Relaxed point defects in Sc3Zr5N8 (R-3m)

Each is one defect in a periodic cell, named by the atoms that it adds and removes. Nearby atoms may have rearranged, and its site needn't be the most stable one. Unless it was free, the lattice is the bulk crystal's, which may come from another functional.

One N vacancy (N47Sc18Zr30), relaxed in r2SCAN:
95
Lattice="3.2167 -9.2858 5.2635 -6.4334 -7.4287 -5.2635 6.4334 -7.4287 -5.2635" pbc="T T T"
N 0.006 -13.024 -9.196
Sc 1.608 -19.5 -7.876
Sc 0.01 -16.716 -7.896
Sc -1.611 -13.911 -7.901
Sc 1.605 -13.931 -7.904
Zr 0.045 -11.169 -7.859
N 1.599 -17.639 -6.604
N 0 -14.857 -6.575
N 3.218 -14.852 -6.588
N -1.619 -12.078 -6.59
N 1.628 -12.085 -6.59
N 3.222 -9.286 -6.577
Zr 3.212 -24.13 -5.261
Zr 3.242 -18.561 -5.289
Zr -1.597 -15.796 -5.257
Zr 1.615 -15.813 -5.255
Zr 4.818 -15.799 -5.258
Zr -3.206 -13.002 -5.265
Zr -0.007 -12.995 -5.272
Zr 3.203 -13.001 -5.267
Zr -4.822 -10.207 -5.266
Zr -1.606 -10.215 -5.287
Zr 1.598 -10.205 -5.276
Zr 4.824 -10.22 -5.265
Zr -3.22 -7.434 -5.26
Zr 0.009 -7.434 -5.266
N 6.429 -11.142 -3.952
N 4.851 -19.495 -3.931
N -0.001 -16.719 -3.929
N 3.221 -16.702 -3.934
N -1.613 -13.924 -3.942
N 1.613 -13.925 -3.937
N 4.819 -13.919 -3.949
N -3.217 -11.147 -3.942
N 0.003 -11.146 -3.948
N 3.218 -11.148 -3.943
N -4.83 -8.355 -3.937
N -1.604 -8.351 -3.942
N 1.607 -8.361 -3.928
N 4.827 -8.356 -3.946
N -0.006 -5.578 -3.942
N 3.211 -5.582 -3.938
Sc -1.595 -17.655 -2.638
Sc 4.81 -17.654 -2.644
Sc 1.611 -17.575 -2.586
Sc -3.219 -14.851 -2.628
Zr -0.003 -14.857 -2.643
Sc 3.226 -14.855 -2.632
Zr 6.434 -14.853 -2.619
Sc -1.613 -12.074 -2.627
Sc 1.61 -12.065 -2.635
Sc 4.831 -12.079 -2.627
Zr -3.22 -9.294 -2.621
Sc -0.008 -9.288 -2.636
Zr 3.225 -9.289 -2.631
Sc -1.605 -6.502 -2.625
Sc 1.607 -6.503 -2.643
Sc 3.158 -3.75 -2.584
N -0.001 -18.569 -1.318
N 3.214 -18.555 -1.327
N -1.609 -15.785 -1.319
N 1.613 -15.782 -1.325
N 4.823 -15.785 -1.323
N 8.053 -15.791 -1.333
N -3.207 -13.006 -1.343
N 0.004 -12.997 -1.321
N 3.211 -13 -1.317
N 6.426 -12.995 -1.34
N -1.597 -10.221 -1.335
N 1.604 -10.219 -1.325
N 4.826 -10.214 -1.344
N 0.001 -7.43 -1.316
N 3.215 -7.428 -1.321
N 1.613 -4.653 -1.322
N -1.614 -4.649 -1.322
Zr 6.433 -16.699 -0.001
Zr 8.045 -13.955 -0.022
Zr -1.638 -13.907 0.012
Zr 1.608 -13.938 -0.004
Zr 4.849 -13.911 0.014
Zr -0.014 -11.145 0.001
Zr 3.229 -11.149 0.007
Zr 6.386 -11.114 -0.034
Zr 1.606 -8.361 -0.006
Zr 0.01 -5.57 -0.004
N 0.004 -14.856 1.314
N 1.602 -12.069 1.32
N 4.829 -12.065 1.336
N 0.006 -9.289 1.324
N 3.214 -9.285 1.312
N 1.61 -6.504 1.322
Sc -0.001 -12.999 2.624
Zr 3.223 -12.996 2.627
Sc 1.609 -10.209 2.634
N 3.212 -11.136 3.942
